Relaxed surfaces of YNbO4 (C2/c)

Miller indices refer to the conventional cell with roughly a = 7.0 Å, b = 10.9 Å, c = 5.1 Å, beta = 131.4°. A slab's termination, or an adsorbate's site, needn't be the most stable one. Unless it was free, the lattice is the bulk crystal's, which may come from another functional.

A (010) slab with OH added as an adsorbate (1 H, 8 Nb, 33 O and 8 Y atoms, net moment 1 μB), relaxed in r2SCAN with the first 24 atoms held:
50
Lattice="4.7232 5.28 0 -5.4636 5.28 0 0 0 25.4142" pbc="T T F"
O -0.252 1.09 6.411
O -2.665 4.19 6.411
O 2.428 4.19 6.411
O -0.622 6.37 6.411
Y 1.088 2.64 7.383
Y 0.718 7.92 7.383
Nb -1.644 5.28 7.455
Nb 3.45 5.28 7.455
O -0.41 4.021 8.278
O -2.877 6.539 8.278
O 2.217 6.539 8.278
O -0.781 9.301 8.278
O 0.105 1.332 9.104
O -3.022 3.948 9.104
O 2.071 3.948 9.104
O -0.265 6.612 9.104
Nb -4.19 5.28 9.861
Nb 0.903 5.28 9.861
Y -1.458 2.64 10.13
Y -1.829 7.92 10.13
O -0.31 4.435 10.98
O -2.977 6.125 10.98
O 2.117 6.125 10.98
O -0.681 9.715 10.98
O -0.123 1.792 11.924
O -2.796 3.486 11.93
O 2.304 3.483 11.947
O -0.491 7.075 11.921
Y -1.646 5.28 12.782
Y 3.452 5.282 12.78
Nb 0.722 7.91 13.049
Nb 1.08 2.634 13.055
O -0.077 3.972 13.811
O -3.21 6.59 13.816
O 1.881 6.571 13.793
O -0.49 9.211 13.83
O -0.234 1.394 14.619
O -2.704 3.879 14.622
O -0.587 6.649 14.597
O 2.401 3.895 14.672
Nb -1.782 7.933 15.421
Nb -1.457 2.655 15.466
Y 0.901 5.289 15.531
Y -4.207 5.29 15.553
O -0.48 3.794 16.5
O -2.72 6.763 16.51
O 2.226 6.846 16.498
O -0.767 8.944 16.51
O 0.838 1.113 17.56
H -4.068 6.284 18.342

A (010) slab with OH added as an adsorbate (1 H, 8 Nb, 33 O and 8 Y atoms, net moment 1 μB), relaxed in r2SCAN with the first 24 atoms held:
50
Lattice="4.7232 5.28 0 -5.4636 5.28 0 0 0 25.4142" pbc="T T F"
O -0.252 1.09 6.411
O -2.665 4.19 6.411
O 2.428 4.19 6.411
O -0.622 6.37 6.411
Y 1.088 2.64 7.383
Y 0.718 7.92 7.383
Nb -1.644 5.28 7.455
Nb 3.45 5.28 7.455
O -0.41 4.021 8.278
O -2.877 6.539 8.278
O 2.217 6.539 8.278
O -0.781 9.301 8.278
O 0.105 1.332 9.104
O -3.022 3.948 9.104
O 2.071 3.948 9.104
O -0.265 6.612 9.104
Nb -4.19 5.28 9.861
Nb 0.903 5.28 9.861
Y -1.458 2.64 10.13
Y -1.829 7.92 10.13
O -0.31 4.435 10.98
O -2.977 6.125 10.98
O 2.117 6.125 10.98
O -0.681 9.715 10.98
O -0.148 1.811 11.943
O -2.81 3.482 11.929
O 2.281 3.491 11.861
O -0.505 7.083 11.982
Y -1.633 5.278 12.796
Y 3.436 5.274 12.764
Nb 1.101 2.661 13.021
Nb 0.735 7.921 13.085
O -0.048 3.988 13.823
O -3.24 6.577 13.76
O 1.872 6.583 13.829
O -0.479 9.24 13.877
O 2.479 3.935 14.463
O -2.714 3.882 14.567
O -0.228 1.397 14.691
O -0.616 6.712 14.765
Nb -1.538 2.597 15.468
Y -4.099 5.354 15.474
Nb -1.706 8.169 15.497
Y 0.921 5.147 15.611
O -0.652 3.775 16.52
O -2.507 6.663 16.516
O 2.174 6.803 16.527
O -0.582 9.12 16.542
O 2.192 3.494 16.861
H 2.374 3.347 17.794

A (010) slab (8 Nb, 32 O and 8 Y atoms), relaxed in r2SCAN with the first 24 atoms held:
48
Lattice="4.7232 5.28 0 -5.4636 5.28 0 0 0 25.4142" pbc="T T F"
O -0.252 1.09 6.411
O -2.665 4.19 6.411
O 2.428 4.19 6.411
O -0.622 6.37 6.411
Y 1.088 2.64 7.383
Y 0.718 7.92 7.383
Nb -1.644 5.28 7.455
Nb 3.45 5.28 7.455
O -0.41 4.021 8.278
O -2.877 6.539 8.278
O 2.217 6.539 8.278
O -0.781 9.301 8.278
O 0.105 1.332 9.104
O -3.022 3.948 9.104
O 2.071 3.948 9.104
O -0.265 6.612 9.104
Nb -4.19 5.28 9.861
Nb 0.903 5.28 9.861
Y -1.458 2.64 10.13
Y -1.829 7.92 10.13
O -0.31 4.435 10.98
O -2.977 6.125 10.98
O 2.117 6.125 10.98
O -0.681 9.715 10.98
O -0.125 1.795 11.933
O -2.792 3.485 11.934
O 2.301 3.485 11.934
O -0.496 7.075 11.933
Y -1.644 5.28 12.783
Y 3.45 5.28 12.785
Nb 1.088 2.64 13.053
Nb 0.718 7.92 13.052
O -0.081 3.971 13.81
O -3.207 6.589 13.811
O 1.886 6.589 13.81
O -0.451 9.251 13.81
O -0.226 1.38 14.637
O -2.693 3.899 14.637
O 2.401 3.899 14.637
O -0.596 6.66 14.636
Nb -1.459 2.639 15.458
Y -4.191 5.279 15.531
Y 0.902 5.279 15.53
Nb -1.83 7.919 15.458
O -0.438 3.729 16.503
O -2.851 6.829 16.503
O 2.242 6.829 16.503
O -0.808 9.009 16.503

A (010) slab (8 Nb, 32 O and 8 Y atoms), relaxed in HSE06+D4 with the first 24 atoms held:
48
Lattice="4.7232 5.28 0 -5.4636 5.28 0 0 0 25.4142" pbc="T T F"
O -0.252 1.09 6.411
O -2.665 4.19 6.411
O 2.428 4.19 6.411
O -0.622 6.37 6.411
Y 1.088 2.64 7.383
Y 0.718 7.92 7.383
Nb -1.644 5.28 7.455
Nb 3.45 5.28 7.455
O -0.41 4.021 8.278
O -2.877 6.539 8.278
O 2.217 6.539 8.278
O -0.781 9.301 8.278
O 0.105 1.332 9.104
O -3.022 3.948 9.104
O 2.071 3.948 9.104
O -0.265 6.612 9.104
Nb -4.19 5.28 9.861
Nb 0.903 5.28 9.861
Y -1.458 2.64 10.13
Y -1.829 7.92 10.13
O -0.31 4.435 10.98
O -2.977 6.125 10.98
O 2.117 6.125 10.98
O -0.681 9.715 10.98
O -0.119 1.796 11.91
O -2.798 3.484 11.91
O 2.296 3.484 11.91
O -0.489 7.076 11.91
Y -1.644 5.28 12.75
Y 3.45 5.28 12.75
Nb 1.088 2.64 13.016
Nb 0.718 7.92 13.016
O -0.079 3.966 13.761
O -3.208 6.594 13.761
O 1.885 6.594 13.761
O -0.449 9.246 13.761
O -0.221 1.388 14.584
O -2.696 3.892 14.584
O 2.398 3.892 14.584
O -0.591 6.668 14.584
Nb -1.458 2.64 15.393
Nb -1.829 7.92 15.393
Y -4.19 5.28 15.46
Y 0.903 5.28 15.46
O -0.446 3.731 16.423
O -2.841 6.829 16.423
O 2.252 6.829 16.423
O -0.816 9.011 16.423

A (010) slab with OH added as an adsorbate (1 H, 8 Nb, 33 O and 8 Y atoms, net moment 1 μB), relaxed in HSE06+D4 with the first 24 atoms held:
50
Lattice="4.7232 5.28 0 -5.4636 5.28 0 0 0 25.4142" pbc="T T F"
O -0.252 1.09 6.411
O -2.665 4.19 6.411
O 2.428 4.19 6.411
O -0.622 6.37 6.411
Y 1.088 2.64 7.383
Y 0.718 7.92 7.383
Nb -1.644 5.28 7.455
Nb 3.45 5.28 7.455
O -0.41 4.021 8.278
O -2.877 6.539 8.278
O 2.217 6.539 8.278
O -0.781 9.301 8.278
O 0.105 1.332 9.104
O -3.022 3.948 9.104
O 2.071 3.948 9.104
O -0.265 6.612 9.104
Nb -4.19 5.28 9.861
Nb 0.903 5.28 9.861
Y -1.458 2.64 10.13
Y -1.829 7.92 10.13
O -0.31 4.435 10.98
O -2.977 6.125 10.98
O 2.117 6.125 10.98
O -0.681 9.715 10.98
O -0.099 1.792 11.83
O 2.317 3.466 11.918
O -0.471 7.081 11.909
O -2.789 3.476 11.96
Y 3.465 5.283 12.726
Y -1.654 5.281 12.764
Nb 1.073 2.616 12.982
Nb 0.702 7.92 13.053
O -0.045 3.973 13.718
O -3.247 6.574 13.773
O 1.916 6.602 13.831
O -0.441 9.246 13.782
O -0.31 1.345 14.399
O -0.57 6.678 14.519
O 2.402 3.876 14.636
O -2.679 3.83 14.713
Nb -1.59 2.38 15.427
Y 0.821 5.205 15.399
Nb -1.752 7.959 15.403
Y -4.217 5.41 15.539
O -2.638 6.787 16.438
O -0.766 3.88 16.456
O 2.023 6.715 16.464
O -0.753 9.033 16.45
O -0.027 1.79 16.771
H -0.2 1.923 17.705
